Relaxed structures: Pt(001) on CaO(001) (rock salt structure)

The metal film is strained to fit the substrate, and the learned potential PET-MAD placed it. DFT then relaxed the substrate's upper half and the film's two nearest planes, with the rest of the film rigid.

The substrate's slab alone (36 Ca and 36 O atoms), relaxed in r2SCAN+rVV10:
72
Lattice="10.1394 0 0 0 10.1394 0 0 0 26.7302" pbc="T T F"
O 0 -0.001 5.522
O 3.38 -0.001 5.522
O 6.76 -0.001 5.522
Ca 1.69 1.689 5.5
Ca 5.07 1.689 5.5
Ca 8.45 1.689 5.5
O 0 3.379 5.522
O 3.38 3.379 5.522
O 6.76 3.379 5.522
Ca 1.69 5.069 5.5
Ca 5.07 5.069 5.5
Ca 8.45 5.069 5.5
O 0 6.759 5.522
O 3.38 6.759 5.522
O 6.76 6.759 5.522
Ca 1.69 8.449 5.5
Ca 5.07 8.449 5.5
Ca 8.45 8.449 5.5
Ca 0 0 7.859
Ca 3.38 0 7.859
Ca 6.76 0 7.859
O 1.69 1.69 7.859
O 5.07 1.69 7.859
O 8.45 1.69 7.859
Ca 0 3.38 7.859
Ca 3.38 3.38 7.859
Ca 6.76 3.38 7.859
O 1.69 5.07 7.859
O 5.07 5.07 7.859
O 8.45 5.07 7.859
Ca 0 6.76 7.859
Ca 3.38 6.76 7.859
Ca 6.76 6.76 7.859
O 1.69 8.45 7.859
O 5.07 8.45 7.859
O 8.45 8.45 7.859
O 0 0 10.268
O 3.38 0 10.268
O 6.76 0 10.268
Ca 1.69 1.69 10.257
Ca 5.07 1.69 10.257
Ca 8.449 1.69 10.257
O 0 3.38 10.268
O 3.38 3.38 10.268
O 6.76 3.38 10.268
Ca 1.69 5.07 10.257
Ca 5.07 5.07 10.257
Ca 8.45 5.07 10.257
O 0 6.759 10.268
O 3.38 6.759 10.268
O 6.76 6.759 10.268
Ca 1.69 8.449 10.257
Ca 5.07 8.449 10.257
Ca 8.449 8.449 10.257
Ca 0 0 12.62
Ca 3.38 0 12.62
Ca 6.759 0 12.62
O 1.69 1.69 12.596
O 5.07 1.69 12.596
O 8.45 1.69 12.596
Ca 0 3.38 12.62
Ca 3.38 3.38 12.62
Ca 6.759 3.38 12.62
O 1.69 5.07 12.596
O 5.07 5.07 12.596
O 8.45 5.07 12.596
Ca 0 6.759 12.62
Ca 3.38 6.759 12.62
Ca 6.759 6.759 12.62
O 1.69 8.449 12.596
O 5.07 8.449 12.596
O 8.45 8.449 12.596

The strained film alone (52 Pt atoms), relaxed in r2SCAN+rVV10:
52
Lattice="10.1394 0 0 0 10.1394 0 0 0 26.7302" pbc="T T F"
Pt 1.219 0.506 15.059
Pt 5.119 1.286 15.059
Pt 9.018 2.066 15.059
Pt 2.779 2.846 15.059
Pt 6.679 3.626 15.059
Pt 0.439 4.406 15.059
Pt 4.339 5.186 15.059
Pt 8.238 5.966 15.059
Pt 1.999 6.746 15.059
Pt 5.899 7.526 15.059
Pt 9.798 8.306 15.059
Pt 3.559 9.086 15.059
Pt 7.458 9.866 15.059
Pt 9.41 0.118 16.926
Pt 3.17 0.898 16.926
Pt 7.07 1.678 16.926
Pt 0.83 2.458 16.926
Pt 4.73 3.238 16.926
Pt 8.63 4.018 16.926
Pt 2.39 4.798 16.926
Pt 6.29 5.578 16.926
Pt 0.05 6.358 16.926
Pt 3.95 7.138 16.926
Pt 7.85 7.918 16.926
Pt 1.61 8.698 16.926
Pt 5.51 9.478 16.926
Pt 1.222 0.512 18.817
Pt 5.122 1.292 18.817
Pt 9.022 2.072 18.817
Pt 2.782 2.852 18.817
Pt 6.682 3.631 18.817
Pt 0.442 4.411 18.817
Pt 4.342 5.191 18.817
Pt 8.242 5.971 18.817
Pt 2.002 6.751 18.817
Pt 5.902 7.531 18.817
Pt 9.802 8.311 18.817
Pt 3.562 9.091 18.817
Pt 7.462 9.871 18.817
Pt 9.412 0.122 20.78
Pt 3.172 0.902 20.78
Pt 7.072 1.682 20.78
Pt 0.832 2.462 20.78
Pt 4.732 3.241 20.78
Pt 8.632 4.021 20.78
Pt 2.392 4.801 20.78
Pt 6.292 5.581 20.78
Pt 0.052 6.361 20.78
Pt 3.952 7.141 20.78
Pt 7.852 7.921 20.78
Pt 1.612 8.701 20.78
Pt 5.512 9.481 20.78
